Relaxed point defects in AsNMg3 (P63/mmc)

Each is one defect in a periodic cell, named by the atoms that it adds and removes. Nearby atoms may have rearranged, and its site needn't be the most stable one. Unless it was free, the lattice is the bulk crystal's, which may come from another functional.

One N vacancy (As12Mg36N11), relaxed in r2SCAN:
59
Lattice="0 0 10.0851 8.927 5.154 0 -8.927 5.154 0" pbc="T T T"
N -5.95 6.871 1.1
N 0 6.873 1.1
N 5.95 6.871 1.1
Mg -2.977 3.307 2.514
Mg 2.977 3.307 2.514
As -5.951 3.436 2.527
As 5.951 3.436 2.527
Mg -7.327 6.076 2.514
Mg -4.571 6.075 2.503
Mg -1.377 6.078 2.514
Mg 1.377 6.078 2.514
Mg 4.571 6.075 2.503
Mg 7.327 6.076 2.514
Mg 0 8.466 2.503
As 0 3.436 2.567
N -5.939 6.865 3.925
N 0 6.886 3.925
N 5.939 6.865 3.925
Mg -4.465 2.587 5.032
Mg 4.465 2.587 5.032
Mg -5.959 5.148 5.032
Mg 5.959 5.148 5.032
Mg -1.497 7.727 5.032
Mg 1.497 7.727 5.032
As 0 0.045 5.121
Mg -1.517 2.56 5.063
Mg 1.517 2.56 5.063
As -2.937 5.132 5.121
As 2.937 5.132 5.121
Mg 0 5.188 5.063
N -5.951 3.436 6.145
N 5.951 3.436 6.145
As -2.928 1.745 7.543
As 2.928 1.745 7.543
As 0 6.817 7.543
Mg 0 1.746 7.638
Mg -4.58 4.238 7.551
Mg 4.58 4.238 7.551
Mg -1.464 4.281 7.638
Mg 1.464 4.281 7.638
Mg -2.985 7.001 7.551
Mg 2.985 7.001 7.551
Mg -1.595 9.377 7.551
Mg 1.595 9.377 7.551
N 0 3.436 8.897
N -5.951 3.436 8.964
N 5.951 3.436 8.964
As 0 0.003 10.078
Mg -4.461 2.589 10.08
Mg -1.499 2.571 10.062
Mg 1.499 2.571 10.062
Mg 4.461 2.589 10.08
Mg -5.962 5.15 10.08
As -2.973 5.153 10.078
Mg 0 5.166 10.062
As 2.973 5.153 10.078
Mg 5.962 5.15 10.08
Mg -1.497 7.723 10.08
Mg 1.497 7.723 10.08
